Relaxed structures from a DFT study of interstitial N at the Σ3 (112)[1-10] symmetric tilt grain boundary in CsCl-type IrAl

They can include metastable forms and reference structures, such as a clean host or a free molecule. Learned potentials proposed many of the starting structures, and made any amorphous part.

A periodic cell (Al80Ir80N), relaxed in r2SCAN with the first 24 atoms held:
161
Lattice="8.4672 5.1851 0 -8.4672 5.1851 0 0 0 24.7844" pbc="T T T"
Ir -2.117 1.778 0
Ir 2.117 1.778 0
Al -6.35 4.373 0
Al -2.117 4.373 0
Al 2.117 4.373 0
Al 6.35 4.373 0
Ir -2.117 6.963 0
Ir 2.117 6.963 0
Al 0 0.901 1.334
Al -4.234 6.087 1.334
Al 0 6.087 1.334
Al 4.234 6.087 1.334
Ir -4.233 3.48 1.367
Ir 0 3.48 1.367
Ir 4.233 3.48 1.367
Ir 0 8.665 1.367
Al 0 0.901 23.45
Ir -4.233 3.48 23.418
Ir 0 3.48 23.418
Ir 4.233 3.48 23.418
Al -4.234 6.087 23.45
Al 0 6.087 23.45
Al 4.234 6.087 23.45
Ir 0 8.665 23.418
Al -2.124 2.605 2.485
Al 2.11 2.605 2.485
Ir -6.358 5.206 2.514
Ir -2.127 5.207 2.515
Ir 2.11 5.206 2.516
Ir 6.341 5.205 2.517
Al -2.123 7.791 2.489
Al 2.11 7.791 2.487
Al -4.251 4.341 3.736
Al -0.018 4.342 3.733
Al 4.218 4.34 3.739
Al -0.017 9.524 3.736
Ir -0.019 1.742 3.766
Ir -4.25 6.929 3.769
Ir -0.017 6.932 3.765
Ir 4.216 6.928 3.768
Al -6.374 6.059 4.946
Ir -2.146 3.472 4.959
Ir 2.091 3.469 4.956
Al -2.141 6.065 4.953
Al 2.095 6.065 4.953
Al 6.325 6.059 4.955
Ir -2.138 8.659 4.966
Ir 2.093 8.662 4.958
Al -0.043 2.604 6.167
Al 4.205 2.611 6.185
Ir -4.267 5.202 6.182
Ir -0.032 5.209 6.163
Ir 4.203 5.193 6.182
Ir 8.438 5.197 6.181
Al -0.026 7.795 6.185
Al 4.202 7.791 6.182
Ir -2.173 1.723 7.393
Ir 2.079 1.737 7.385
Al -6.386 4.334 7.414
Al -2.165 4.335 7.389
Al 2.079 4.33 7.375
Al 6.318 4.335 7.422
Ir -2.156 6.936 7.393
Ir 2.092 6.947 7.379
Ir -0.09 3.465 8.523
Al -0.044 0.864 8.615
Ir -4.276 3.467 8.601
Ir 4.196 3.469 8.613
Al 4.177 6.05 8.65
Al -4.283 6.065 8.633
Al -0.063 6.074 8.604
Ir -0.033 8.655 8.611
Ir 2.009 5.201 9.717
Al 2.166 2.523 9.81
Ir -2.208 5.212 9.811
Al -2.188 2.604 9.869
Ir -6.386 5.181 9.866
Ir 6.305 5.171 9.867
Al -2.144 7.793 9.909
Al 2.104 7.764 9.888
Ir -0.095 1.761 10.927
Al -0.278 4.454 11.035
Ir -0.004 6.916 11.01
Ir 4.205 6.887 11.037
N 1.287 3.568 11.051
Al -4.256 4.297 11.067
Al 4.231 4.303 11.101
Ir -4.251 6.911 11.056
Al -0.013 9.533 11.066
Ir -2.095 3.425 12.414
Al -6.327 5.987 12.415
Al -2.148 6.021 12.428
Al 2.174 5.961 12.423
Al 6.406 6.011 12.397
Ir -2.043 8.602 12.412
Ir 2.146 8.586 12.403
Ir 2.422 3.36 12.718
Al -4.189 4.296 13.748
Ir 0.063 6.839 13.75
Al 0.046 9.448 13.734
Ir 0.071 1.678 13.762
Al 0.087 4.228 13.763
Al 4.374 4.318 13.791
Ir -4.148 6.887 13.848
Ir 4.28 6.9 13.779
Al -2.058 2.564 14.891
Ir -6.305 5.138 14.946
Ir -2.052 5.133 14.941
Ir 6.406 5.158 14.946
Al -2.046 7.742 14.909
Al 2.156 7.745 14.902
Al 2.161 2.539 15.009
Ir 2.178 5.166 14.991
Al 0.044 0.839 16.148
Ir -4.19 3.431 16.19
Ir 0.044 3.427 16.205
Ir 4.291 3.432 16.223
Al -4.176 6.011 16.172
Al 0.049 6.019 16.152
Al 4.28 6.029 16.163
Ir 0.041 8.612 16.18
Ir -2.078 1.71 17.388
Ir 2.155 1.699 17.41
Al -6.311 4.299 17.377
Al -2.079 4.304 17.375
Al 2.158 4.307 17.391
Al 6.392 4.306 17.379
Ir -2.069 6.89 17.394
Ir 2.152 6.9 17.397
Al -4.203 2.581 18.602
Al 0.029 2.579 18.609
Ir -8.437 5.17 18.602
Ir -4.201 5.17 18.609
Ir 0.031 5.171 18.609
Ir 4.265 5.175 18.611
Al -4.197 7.763 18.612
Al 0.032 7.764 18.602
Ir 2.14 3.449 19.826
Ir -2.093 3.45 19.82
Al -6.327 6.035 19.841
Al -2.092 6.04 19.831
Al 2.139 6.041 19.832
Al 6.374 6.041 19.829
Ir -2.091 8.636 19.821
Ir 2.139 8.637 19.822
Ir 0.015 1.727 21.018
Al -4.217 4.324 21.049
Al 0.015 4.325 21.047
Al 4.25 4.326 21.048
Ir -4.216 6.913 21.019
Ir 0.016 6.914 21.018
Ir 4.25 6.914 21.017
Al 0.016 9.51 21.046
Al -2.11 2.597 22.297
Al 2.124 2.597 22.298
Ir -6.343 5.196 22.27
Ir -2.108 5.197 22.268
Ir 2.125 5.198 22.268
Ir 6.359 5.197 22.267
Al -2.109 7.782 22.297
Al 2.125 7.782 22.297

A periodic cell (Al80Ir80N), relaxed in r2SCAN with the first 24 atoms held:
161
Lattice="8.4672 5.1851 0 -8.4672 5.1851 0 0 0 24.7844" pbc="T T T"
Ir -2.117 1.778 0
Ir 2.117 1.778 0
Al -6.35 4.373 0
Al -2.117 4.373 0
Al 2.117 4.373 0
Al 6.35 4.373 0
Ir -2.117 6.963 0
Ir 2.117 6.963 0
Al 0 0.901 1.334
Al -4.234 6.087 1.334
Al 0 6.087 1.334
Al 4.234 6.087 1.334
Ir -4.233 3.48 1.367
Ir 0 3.48 1.367
Ir 4.233 3.48 1.367
Ir 0 8.665 1.367
Al 0 0.901 23.45
Ir -4.233 3.48 23.418
Ir 0 3.48 23.418
Ir 4.233 3.48 23.418
Al -4.234 6.087 23.45
Al 0 6.087 23.45
Al 4.234 6.087 23.45
Ir 0 8.665 23.418
Al -2.116 2.601 2.491
Al 2.116 2.602 2.491
Ir -6.351 5.202 2.519
Ir -2.118 5.201 2.52
Ir 2.117 5.202 2.519
Ir 6.349 5.201 2.52
Al -2.117 7.787 2.491
Al 2.117 7.786 2.491
Al -4.234 4.332 3.741
Al -0.001 4.333 3.741
Al 4.233 4.332 3.742
Al -0.001 9.516 3.738
Ir -0.001 1.736 3.772
Ir -4.233 6.92 3.772
Ir -0.001 6.922 3.772
Ir 4.233 6.92 3.773
Ir -2.118 3.461 4.97
Ir 2.117 3.463 4.966
Al 6.349 6.049 4.959
Al -6.349 6.051 4.957
Al -2.116 6.051 4.962
Al 2.116 6.051 4.961
Ir -2.118 8.646 4.972
Ir 2.117 8.646 4.97
Al -0.001 2.597 6.188
Ir -4.231 5.184 6.187
Ir 0 5.188 6.184
Ir 4.233 5.183 6.189
Al -4.232 7.777 6.188
Al 0 7.776 6.192
Al 4.233 7.775 6.188
Ir 0 10.365 6.18
Ir -2.118 1.719 7.4
Ir 2.118 1.728 7.39
Al -6.349 4.316 7.41
Al -2.116 4.322 7.417
Al 2.115 4.321 7.416
Al 6.352 4.318 7.423
Ir -2.117 6.911 7.41
Ir 2.118 6.909 7.409
Al -0.003 0.852 8.599
Ir -4.227 3.439 8.599
Ir 4.234 3.443 8.604
Ir -0.004 3.473 8.591
Al -4.234 6.033 8.635
Al 0 6.041 8.639
Al 4.238 6.03 8.64
Ir 0.002 8.633 8.611
Ir -6.353 5.166 9.819
Al -2.123 2.592 9.883
Al 2.129 2.59 9.874
Ir -2.123 5.173 9.86
Ir 2.119 5.165 9.86
Ir 6.362 5.164 9.867
Al -2.117 7.769 9.9
Al 2.12 7.769 9.896
Ir -0.003 1.752 10.892
Al -4.231 4.277 11.047
Ir -4.245 6.883 11.017
Ir 0.002 6.877 11.021
Ir 4.248 6.875 11.01
Al -0.012 4.269 11.051
Al 4.223 4.28 11.052
Al -0.004 9.409 11.076
N 0.354 0.407 12.393
Ir -2.171 3.413 12.392
Ir 2.113 3.383 12.392
Al -6.238 5.913 12.394
Al 2.114 5.946 12.394
Al -2.111 5.987 12.394
Al 6.279 5.984 12.394
Ir 2.272 8.453 12.392
Ir -2.229 8.553 12.393
Al -4.231 4.276 13.739
Al -0.012 4.27 13.736
Al 4.223 4.28 13.735
Al -0.003 9.41 13.711
Ir -4.244 6.882 13.769
Ir 0.002 6.877 13.766
Ir 4.248 6.875 13.777
Ir -0.002 1.753 13.894
Al -2.123 2.592 14.903
Al 2.129 2.59 14.912
Ir -2.123 5.173 14.927
Ir 2.119 5.165 14.926
Ir 6.362 5.164 14.919
Al -2.117 7.77 14.887
Al 2.12 7.77 14.889
Ir -6.353 5.167 14.967
Al 0 6.041 16.147
Al 4.238 6.03 16.146
Al -0.002 0.853 16.187
Ir -4.227 3.439 16.187
Ir 4.234 3.443 16.183
Ir -0.004 3.473 16.195
Al -4.234 6.034 16.151
Ir 0.002 8.634 16.175
Ir -2.117 1.719 17.386
Ir 2.119 1.728 17.396
Al -6.349 4.317 17.376
Al -2.116 4.322 17.369
Al 2.115 4.321 17.37
Al 6.353 4.318 17.363
Ir -2.117 6.911 17.376
Ir 2.118 6.909 17.377
Al 0 2.597 18.598
Ir -4.231 5.183 18.599
Ir 0 5.188 18.602
Ir 4.233 5.183 18.596
Al -4.232 7.777 18.598
Al 0.001 7.776 18.594
Al 4.233 7.775 18.598
Ir 0 10.366 18.605
Ir -2.118 3.46 19.816
Ir 2.117 3.464 19.82
Al 6.349 6.049 19.826
Al -6.349 6.051 19.828
Al -2.115 6.051 19.824
Al 2.116 6.051 19.824
Ir -2.117 8.646 19.813
Ir 2.117 8.646 19.816
Ir 0 1.735 21.013
Al -4.234 4.331 21.044
Al 0 4.333 21.044
Al 4.234 4.331 21.043
Ir -4.232 6.92 21.013
Ir 0 6.922 21.013
Ir 4.233 6.919 21.012
Al -0.001 9.516 21.047
Al -2.116 2.601 22.294
Al 2.116 2.602 22.294
Ir -6.35 5.202 22.266
Ir -2.117 5.201 22.265
Ir 2.117 5.202 22.266
Ir 6.35 5.202 22.265
Al -2.117 7.786 22.293
Al 2.117 7.786 22.295

A periodic cell (Al80Ir80N), relaxed in r2SCAN with the first 24 atoms held:
161
Lattice="8.4672 5.1851 0 -8.4672 5.1851 0 0 0 24.7844" pbc="T T T"
Ir -2.117 1.778 0
Ir 2.117 1.778 0
Al -6.35 4.373 0
Al -2.117 4.373 0
Al 2.117 4.373 0
Al 6.35 4.373 0
Ir -2.117 6.963 0
Ir 2.117 6.963 0
Al 0 0.901 1.334
Al -4.234 6.087 1.334
Al 0 6.087 1.334
Al 4.234 6.087 1.334
Ir -4.233 3.48 1.367
Ir 0 3.48 1.367
Ir 4.233 3.48 1.367
Ir 0 8.665 1.367
Al 0 0.901 23.45
Ir -4.233 3.48 23.418
Ir 0 3.48 23.418
Ir 4.233 3.48 23.418
Al -4.234 6.087 23.45
Al 0 6.087 23.45
Al 4.234 6.087 23.45
Ir 0 8.665 23.418
Al -2.116 2.602 2.49
Al 2.117 2.602 2.491
Ir -6.351 5.202 2.52
Ir -2.117 5.202 2.519
Ir 2.117 5.202 2.52
Ir 6.35 5.202 2.519
Al -2.117 7.786 2.49
Al 2.117 7.787 2.491
Al -4.234 4.332 3.742
Al 0 4.334 3.741
Al 4.233 4.332 3.741
Al 0 9.517 3.738
Ir 0 1.736 3.772
Ir -4.233 6.92 3.772
Ir 0 6.922 3.772
Ir 4.233 6.921 3.772
Ir -2.117 3.464 4.966
Ir 2.117 3.461 4.97
Al -6.349 6.05 4.959
Al -2.116 6.051 4.961
Al 2.116 6.052 4.961
Al 6.35 6.051 4.956
Ir -2.117 8.646 4.97
Ir 2.117 8.646 4.972
Al -4.234 2.593 6.187
Al 0.002 2.597 6.187
Ir -4.232 5.184 6.189
Ir 0.001 5.189 6.184
Ir 4.232 5.184 6.187
Al -4.232 7.776 6.188
Al 0.001 7.777 6.192
Ir 0.001 10.366 6.18
Ir -2.116 1.729 7.389
Ir 2.12 1.72 7.4
Al -6.351 4.319 7.423
Al -2.114 4.322 7.416
Al 2.118 4.322 7.417
Al 6.35 4.317 7.41
Ir -2.116 6.909 7.409
Ir 2.119 6.911 7.41
Al 0.005 0.853 8.599
Ir -4.232 3.444 8.603
Ir 4.229 3.439 8.6
Ir 0.006 3.473 8.591
Al -4.235 6.03 8.64
Al 0.003 6.042 8.64
Al 4.237 6.034 8.634
Ir 0.001 8.634 8.611
Ir 6.355 5.167 9.816
Al -2.128 2.59 9.872
Al 2.123 2.592 9.886
Ir -6.358 5.164 9.868
Ir -2.116 5.164 9.861
Ir 2.126 5.173 9.859
Al -2.117 7.77 9.897
Al 2.119 7.77 9.9
Ir 0.001 1.751 10.893
Al 4.234 4.278 11.047
Ir -4.245 6.877 11.009
Ir 0 6.878 11.021
Ir 4.246 6.883 11.016
Al -4.221 4.281 11.052
Al 0.017 4.269 11.052
Al 0.01 9.411 11.076
N -0.365 0.403 12.393
Ir -2.112 3.383 12.392
Ir 2.174 3.419 12.393
Al -2.112 5.944 12.394
Al 6.232 5.913 12.394
Al -6.275 5.988 12.394
Al 2.113 5.99 12.394
Ir -2.273 8.451 12.394
Ir 2.231 8.556 12.392
Al -4.22 4.279 13.735
Al 0.017 4.269 13.736
Al 4.234 4.277 13.74
Al 0.01 9.411 13.711
Ir -4.243 6.875 13.776
Ir 0.001 6.878 13.766
Ir 4.246 6.882 13.77
Ir 0.003 1.752 13.892
Al -2.128 2.589 14.913
Al 2.124 2.592 14.901
Ir -6.358 5.165 14.918
Ir -2.116 5.163 14.926
Ir 2.126 5.173 14.927
Al -2.117 7.77 14.891
Al 2.119 7.77 14.886
Ir 6.356 5.167 14.969
Al -4.235 6.03 16.146
Al 0.003 6.042 16.147
Al 0.006 0.853 16.186
Ir -4.232 3.443 16.183
Ir 4.229 3.439 16.187
Ir 0.007 3.473 16.195
Al 4.237 6.034 16.152
Ir 0.001 8.634 16.175
Ir -2.116 1.728 17.396
Ir 2.12 1.72 17.386
Al -6.35 4.319 17.363
Al -2.113 4.321 17.37
Al 2.118 4.322 17.369
Al 6.351 4.316 17.376
Ir -2.116 6.908 17.377
Ir 2.119 6.911 17.376
Al -4.234 2.593 18.598
Al 0.002 2.597 18.598
Ir -4.232 5.183 18.596
Ir 0.001 5.188 18.602
Ir 4.233 5.184 18.599
Al -4.232 7.775 18.598
Al 0.001 7.776 18.593
Ir 0.001 10.366 18.605
Ir -2.117 3.463 19.819
Ir 2.118 3.461 19.816
Al -6.349 6.049 19.826
Al -2.116 6.051 19.824
Al 2.116 6.051 19.824
Al 6.35 6.051 19.828
Ir -2.117 8.645 19.815
Ir 2.117 8.646 19.814
Ir 0.001 1.735 21.013
Al -4.234 4.331 21.043
Al 0 4.333 21.044
Al 4.233 4.331 21.044
Ir -4.233 6.92 21.012
Ir 0.001 6.922 21.012
Ir 4.233 6.92 21.013
Al 0 9.516 21.046
Al -2.116 2.601 22.294
Al 2.117 2.601 22.294
Ir -6.35 5.201 22.265
Ir -2.117 5.202 22.265
Ir 2.117 5.201 22.265
Ir 6.35 5.202 22.265
Al -2.117 7.786 22.294
Al 2.117 7.786 22.294

A slab (Al80Ir80N), relaxed in r2SCAN with the first 24 atoms held:
161
Lattice="8.4672 5.1851 0 -8.4672 5.1851 0 0 0 36.31" pbc="T T F"
Al -0.002 0.932 17.431
Ir -4.236 3.514 17.407
Ir -0.002 3.514 17.407
Ir 4.231 3.514 17.407
Al -4.236 6.117 17.431
Al -0.002 6.117 17.431
Al 4.231 6.117 17.431
Ir -0.002 8.699 17.407
Ir -2.119 1.817 18.763
Ir 2.114 1.817 18.763
Al -6.353 4.407 18.77
Al -2.119 4.407 18.77
Al 2.114 4.407 18.77
Al 6.348 4.407 18.77
Ir -2.119 7.002 18.763
Ir 2.114 7.002 18.763
Al -0.002 0.924 20.101
Ir -4.236 3.503 20.126
Ir -0.002 3.503 20.126
Ir 4.231 3.503 20.126
Al -4.236 6.109 20.101
Al -0.002 6.109 20.101
Al 4.231 6.109 20.101
Ir -0.002 8.688 20.126
N 4.227 3.216 6.093
Al -6.443 5.888 6.503
Al -2.035 5.888 6.498
Al 2.118 5.973 6.488
Al 6.338 5.975 6.488
Ir 2.318 3.33 6.616
Ir -2.106 3.362 6.642
Ir -2.329 8.508 6.613
Ir 2.098 8.547 6.644
Al -4.237 4.264 7.449
Al 0.054 4.275 7.396
Al -0.066 9.459 7.392
Ir -4.239 6.734 7.611
Ir 0.021 1.671 7.67
Al 4.23 4.42 7.744
Ir -0.032 6.858 7.669
Ir 4.228 6.857 7.691
Al -2.113 2.574 8.92
Al 2.116 2.551 8.916
Al -2.124 7.737 8.915
Al 2.102 7.759 8.921
Ir -6.34 5.158 8.961
Ir -2.138 5.158 8.959
Ir 2.075 5.16 8.954
Ir 6.383 5.159 8.955
Al 0.017 0.879 10.069
Ir -0.007 3.478 10.149
Al -4.238 6.056 10.074
Al -0.027 6.065 10.069
Al 4.23 6.074 10.09
Ir -0.002 8.662 10.148
Ir -4.238 3.47 10.154
Ir 4.228 3.476 10.158
Al -2.122 4.328 11.35
Ir -2.114 1.733 11.365
Ir 2.119 1.738 11.368
Al -6.354 4.327 11.35
Al 2.109 4.331 11.353
Al 6.351 4.331 11.353
Ir -2.129 6.924 11.367
Ir 2.107 6.917 11.365
Al -0.002 2.621 12.548
Al -0.005 7.806 12.547
Ir -0.001 0.031 12.582
Al -4.237 2.619 12.551
Al 4.23 2.618 12.567
Ir -4.238 5.213 12.586
Ir -0.007 5.216 12.582
Ir 4.23 5.218 12.59
Ir -2.119 3.485 13.797
Ir 2.112 3.487 13.796
Al -6.353 6.074 13.802
Al -2.121 6.074 13.802
Al 2.112 6.077 13.802
Al 6.348 6.077 13.802
Ir -2.12 8.671 13.796
Ir 2.113 8.668 13.795
Ir -0.002 1.77 14.996
Al -4.237 4.361 15.018
Al -0.005 4.363 15.017
Al 4.23 4.364 15.02
Ir -4.237 6.954 15
Ir -0.004 6.955 14.997
Ir 4.231 6.957 15
Al -0.002 9.547 15.017
Ir -6.353 5.23 16.247
Ir -2.12 5.231 16.249
Ir 2.114 5.23 16.247
Ir 6.348 5.23 16.247
Al -2.119 2.632 16.272
Al 2.113 2.632 16.272
Al -2.119 7.817 16.272
Al 2.114 7.817 16.271
Al -2.12 2.627 21.268
Al 2.114 2.627 21.269
Ir -6.353 5.228 21.278
Ir -2.119 5.228 21.278
Ir 2.114 5.228 21.278
Ir 6.348 5.228 21.278
Al -2.119 7.812 21.269
Al 2.114 7.812 21.269
Ir -0.003 1.754 22.534
Al -4.237 4.35 22.512
Al -0.003 4.35 22.512
Al 4.23 4.35 22.512
Ir -4.237 6.939 22.534
Ir -0.003 6.939 22.534
Ir 4.23 6.939 22.534
Al -0.003 9.535 22.512
Ir -2.121 3.487 23.723
Ir 2.112 3.487 23.723
Al -6.354 6.07 23.748
Al -2.12 6.07 23.748
Al 2.114 6.07 23.748
Al 6.347 6.07 23.748
Ir -2.121 8.672 23.723
Ir 2.112 8.672 23.723
Ir -4.238 5.186 24.944
Ir -0.004 5.186 24.944
Ir 4.229 5.186 24.944
Ir 8.463 5.186 24.944
Al -4.237 2.6 24.966
Al -0.003 2.6 24.966
Al 4.23 2.6 24.966
Al -0.003 7.785 24.966
Ir -2.121 1.741 26.157
Ir 2.113 1.741 26.157
Al -6.354 4.329 26.24
Al -2.12 4.329 26.24
Al 2.113 4.329 26.24
Al 6.347 4.329 26.24
Ir -2.121 6.926 26.157
Ir 2.113 6.926 26.157
Al -0.003 0.839 27.388
Ir -4.237 3.436 27.351
Ir -0.004 3.436 27.351
Ir 4.23 3.436 27.351
Al -4.236 6.024 27.388
Al -0.003 6.024 27.388
Al 4.231 6.024 27.388
Ir -0.004 8.621 27.351
Ir -6.35 5.107 28.639
Ir -2.117 5.107 28.639
Ir 2.117 5.107 28.639
Ir 6.351 5.107 28.639
Al -2.119 2.563 28.804
Al 2.115 2.563 28.804
Al -2.119 7.748 28.804
Al 2.115 7.748 28.804
Ir -0.001 1.633 29.66
Ir -4.234 6.818 29.66
Ir -0.001 6.818 29.66
Ir 4.233 6.818 29.66
Al -4.233 4.229 29.813
Al 0.001 4.229 29.813
Al 4.234 4.229 29.813
Al 0.001 9.414 29.813

A slab (Al80Ir80N), relaxed in r2SCAN with the first 24 atoms held:
161
Lattice="8.4672 5.1851 0 -8.4672 5.1851 0 0 0 36.31" pbc="T T F"
Al -0.002 0.932 17.431
Ir -4.236 3.514 17.407
Ir -0.002 3.514 17.407
Ir 4.231 3.514 17.407
Al -4.236 6.117 17.431
Al -0.002 6.117 17.431
Al 4.231 6.117 17.431
Ir -0.002 8.699 17.407
Ir -2.119 1.817 18.763
Ir 2.114 1.817 18.763
Al -6.353 4.407 18.77
Al -2.119 4.407 18.77
Al 2.114 4.407 18.77
Al 6.348 4.407 18.77
Ir -2.119 7.002 18.763
Ir 2.114 7.002 18.763
Al -0.002 0.924 20.101
Ir -4.236 3.503 20.126
Ir -0.002 3.503 20.126
Ir 4.231 3.503 20.126
Al -4.236 6.109 20.101
Al -0.002 6.109 20.101
Al 4.231 6.109 20.101
Ir -0.002 8.688 20.126
Al -6.35 5.966 6.5
Al -2.117 5.966 6.5
Al 2.117 5.966 6.5
Al 6.351 5.966 6.5
Ir -2.118 3.37 6.652
Ir 2.115 3.37 6.652
Ir -2.118 8.555 6.652
Ir 2.116 8.555 6.652
Al -4.236 4.299 7.505
Al -0.003 4.299 7.505
Al 4.231 4.299 7.505
Al -0.003 9.484 7.505
Ir 0 1.658 7.675
Ir -4.234 6.843 7.675
Ir 0 6.843 7.675
Ir 4.233 6.843 7.675
Al -2.12 2.575 8.923
Al 2.114 2.575 8.923
Al -2.12 7.76 8.923
Al 2.114 7.76 8.923
Ir -6.354 5.171 8.963
Ir -2.121 5.171 8.963
Ir 2.113 5.171 8.963
Ir 6.346 5.171 8.963
Al -0.004 0.876 10.071
Al -4.237 6.062 10.071
Al -0.004 6.061 10.071
Al 4.23 6.062 10.071
Ir -4.238 3.475 10.155
Ir -0.004 3.475 10.155
Ir 4.229 3.475 10.155
Ir -0.004 8.66 10.155
Al -6.354 4.333 11.349
Al -2.12 4.333 11.349
Al 2.113 4.333 11.349
Al 6.347 4.333 11.349
Ir -2.121 1.738 11.372
Ir 2.112 1.738 11.372
Ir -2.121 6.923 11.372
Ir 2.112 6.923 11.372
Ir -0.004 0.031 12.587
Al -4.237 2.62 12.553
Al -0.003 2.62 12.553
Al 4.23 2.62 12.553
Ir -4.238 5.216 12.587
Ir -0.005 5.216 12.587
Ir 4.229 5.216 12.587
Al -0.004 7.805 12.553
Ir -2.121 3.487 13.798
Ir 2.113 3.487 13.797
Al -6.354 6.077 13.802
Al -2.12 6.077 13.802
Al 2.113 6.077 13.802
Al 6.347 6.077 13.802
Ir -2.121 8.672 13.798
Ir 2.113 8.672 13.798
Ir -0.003 1.771 14.999
Al -4.237 4.363 15.018
Al -0.003 4.363 15.018
Al 4.23 4.363 15.017
Ir -4.237 6.956 14.999
Ir -0.003 6.956 14.999
Ir 4.23 6.956 14.999
Al -0.003 9.548 15.018
Ir -6.353 5.231 16.248
Ir -2.12 5.231 16.248
Ir 2.114 5.231 16.248
Ir 6.348 5.231 16.248
Al -2.119 2.633 16.272
Al 2.114 2.633 16.272
Al -2.119 7.818 16.272
Al 2.114 7.819 16.271
Al -2.118 2.626 21.266
Al 2.115 2.627 21.27
Ir -6.353 5.228 21.277
Ir -2.12 5.229 21.276
Ir 2.115 5.228 21.28
Ir 6.347 5.227 21.28
Al -2.12 7.812 21.27
Al 2.114 7.811 21.267
Ir -0.002 1.755 22.533
Al 4.23 4.348 22.516
Al -4.237 4.351 22.508
Al -0.002 4.351 22.512
Ir -4.237 6.942 22.537
Ir -0.005 6.939 22.533
Ir 4.231 6.934 22.535
Al -0.005 9.536 22.512
Ir -2.121 3.487 23.715
Ir 2.115 3.489 23.729
Al -6.354 6.072 23.745
Al -2.12 6.072 23.745
Al 2.113 6.069 23.75
Al 6.348 6.069 23.749
Ir -2.123 8.674 23.729
Ir 2.113 8.671 23.716
Ir -0.002 0.005 24.944
Ir -4.238 5.189 24.935
Ir -0.006 5.19 24.944
Al -4.237 2.596 24.957
Al -0.004 2.603 24.963
Al 4.23 2.603 24.992
Ir 4.231 5.176 24.964
Al -0.002 7.787 24.964
Ir -2.121 1.742 26.155
Ir 2.113 1.748 26.159
Al -6.355 4.327 26.22
Al -2.119 4.327 26.22
Ir -2.121 6.933 26.159
Ir 2.113 6.927 26.155
Al 2.118 4.33 26.252
Al 6.343 4.329 26.253
Ir -4.238 3.432 27.323
Ir -0.008 3.444 27.347
Ir 0.002 8.629 27.347
Al -0.007 0.84 27.388
Ir 4.229 3.406 27.44
Al -4.237 6.009 27.374
Al 0 6.025 27.389
Al 4.231 6.021 27.402
Ir -6.33 5.108 28.604
Ir -2.144 5.107 28.603
Ir 2.121 5.098 28.648
Ir 6.343 5.096 28.648
Al 2.108 2.547 28.776
Al -2.111 2.565 28.777
Al -2.112 7.732 28.773
Al 2.107 7.751 28.782
Ir -0.009 1.648 29.655
Ir 0.005 6.833 29.657
Ir 4.233 6.893 29.655
Al -4.238 4.206 29.799
Al 0.008 4.238 29.806
Ir -4.234 6.735 29.801
Al -0.013 9.424 29.807
Al 4.231 4.429 29.96
N 4.231 2.88 30.991
